Relaxed crystal structures

In5S5Cl (P21/m), relaxed in r2SCAN+rVV10:
{"group": "P2_1/m", "cell": {"a": 8.921, "b": 3.915, "c": 15.018, "beta": 93.51}, "sites": [["In", "2e", 0.0382, 0.25, 0.143], ["In", "2e", 0.1385, 0.25, 0.5617], ["In", "2e", 0.3683, 0.25, 0.3395], ["In", "2e", 0.6583, 0.25, 0.9464], ["In", "2e", 0.7597, 0.25, 0.2113], ["S", "2e", 0.0318, 0.25, 0.3979], ["S", "2e", 0.1648, 0.25, 0.9973], ["S", "2e", 0.3246, 0.25, 0.6971], ["S", "2e", 0.5314, 0.25, 0.1007], ["S", "2e", 0.7953, 0.25, 0.7976], ["Cl", "2e", 0.6712, 0.25, 0.4965]]}

AlSCl (R3m), relaxed in r2SCAN+rVV10:
{"group": "R3m", "cell": {"a": 3.457, "c": 17.709}, "sites": [["Al", "3a", 0, 0, 0], ["S", "3a", 0, 0, 0.2699], ["Cl", "3a", 0, 0, 0.7554]]}

RhSCl (R3m), relaxed in r2SCAN+rVV10:
{"group": "R3m", "cell": {"a": 3.38, "c": 17.509}, "sites": [["Rh", "3a", 0, 0, 0], ["S", "3a", 0, 0, 0.2653], ["Cl", "3a", 0, 0, 0.7565]]}

RhSCl (P2/m), relaxed in r2SCAN+rVV10:
{"group": "P2/m", "cell": {"a": 6.063, "b": 3.517, "c": 5.219, "beta": 88.86}, "sites": [["Rh", "1a", 0, 0, 0], ["Rh", "1e", 0.5, 0.5, 0], ["S", "2m", 0.3312, 0, 0.241], ["Cl", "2n", 0.8281, 0.5, 0.2384]]}

CoSCl (R3m), relaxed in r2SCAN+rVV10:
{"group": "R3m", "cell": {"a": 3.238, "c": 17.223}, "sites": [["Co", "3a", 0, 0, 0], ["S", "3a", 0, 0, 0.266], ["Cl", "3a", 0, 0, 0.7482]]}

NbSCl (R3m), relaxed in r2SCAN+rVV10:
{"group": "R3m", "cell": {"a": 3.273, "c": 18.834}, "sites": [["Nb", "3a", 0, 0, 0], ["S", "3a", 0, 0, 0.2504], ["Cl", "3a", 0, 0, 0.4222]]}

TaSCl (R3m), relaxed in r2SCAN+rVV10:
{"group": "R3m", "cell": {"a": 3.248, "c": 18.894}, "sites": [["Ta", "3a", 0, 0, 0], ["S", "3a", 0, 0, 0.2507], ["Cl", "3a", 0, 0, 0.4225]]}

TaSCl (P63mc), relaxed in r2SCAN+rVV10:
{"group": "P6_3mc", "cell": {"a": 3.247, "c": 12.61}, "sites": [["Ta", "2b", "1/3", "2/3", 0.25], ["S", "2b", "1/3", "2/3", 0.6262], ["Cl", "2b", "1/3", "2/3", 0.8836]]}

TaSCl (R3m), relaxed in r2SCAN:
{"group": "R3m", "cell": {"a": 3.261, "c": 19.619}, "sites": [["Ta", "3a", 0, 0, 0], ["S", "3a", 0, 0, 0.254], ["Cl", "3a", 0, 0, 0.4193]]}

TaSCl (P31m), relaxed in r2SCAN+rVV10:
{"group": "P31m", "cell": {"a": 5.878, "c": 6.126}, "sites": [["Ta", "3c", 0.2794, 0, 0], ["S", "1a", 0, 0, 0.7197], ["S", "2b", "1/3", "2/3", 0.7895], ["Cl", "3c", 0.6586, 0, 0.2715]]}

IrSCl (R3m), relaxed in r2SCAN+rVV10:
{"group": "R3m", "cell": {"a": 3.425, "c": 17.343}, "sites": [["Ir", "3a", 0, 0, 0], ["S", "3a", 0, 0, 0.2669], ["Cl", "3a", 0, 0, 0.7573]]}

RhSCl (P3m1), relaxed in r2SCAN+rVV10:
{"group": "P3m1", "cell": {"a": 3.384, "c": 5.791}, "sites": [["Rh", "1a", 0, 0, 0], ["S", "1b", "1/3", "2/3", 0.7946], ["Cl", "1c", "2/3", "1/3", 0.271]]}

CrSCl (P3m1), relaxed in r2SCAN+rVV10:
{"group": "P3m1", "cell": {"a": 3.424, "c": 5.819}, "sites": [["Cr", "1a", 0, 0, 0], ["S", "1b", "1/3", "2/3", 0.787], ["Cl", "1c", "2/3", "1/3", 0.2542]]}

RhSCl (P21/m), relaxed in r2SCAN+rVV10:
{"group": "P2_1/m", "cell": {"a": 6.244, "b": 3.381, "c": 5.502, "beta": 92.64}, "sites": [["Rh", "2e", 0.2624, 0.25, -0.0086], ["S", "2e", 0.5808, 0.25, 0.2159], ["Cl", "2e", 0.9154, 0.25, 0.7501]]}

RhSCl (F-43m), relaxed in r2SCAN+rVV10:
{"group": "F-43m", "cell": {"a": 9.947}, "sites": [["Rh", "16e", 0.6209, 0.6209, 0.6209], ["S", "16e", 0.3917, 0.3917, 0.3917], ["Cl", "16e", 0.8708, 0.8708, 0.8708]]}
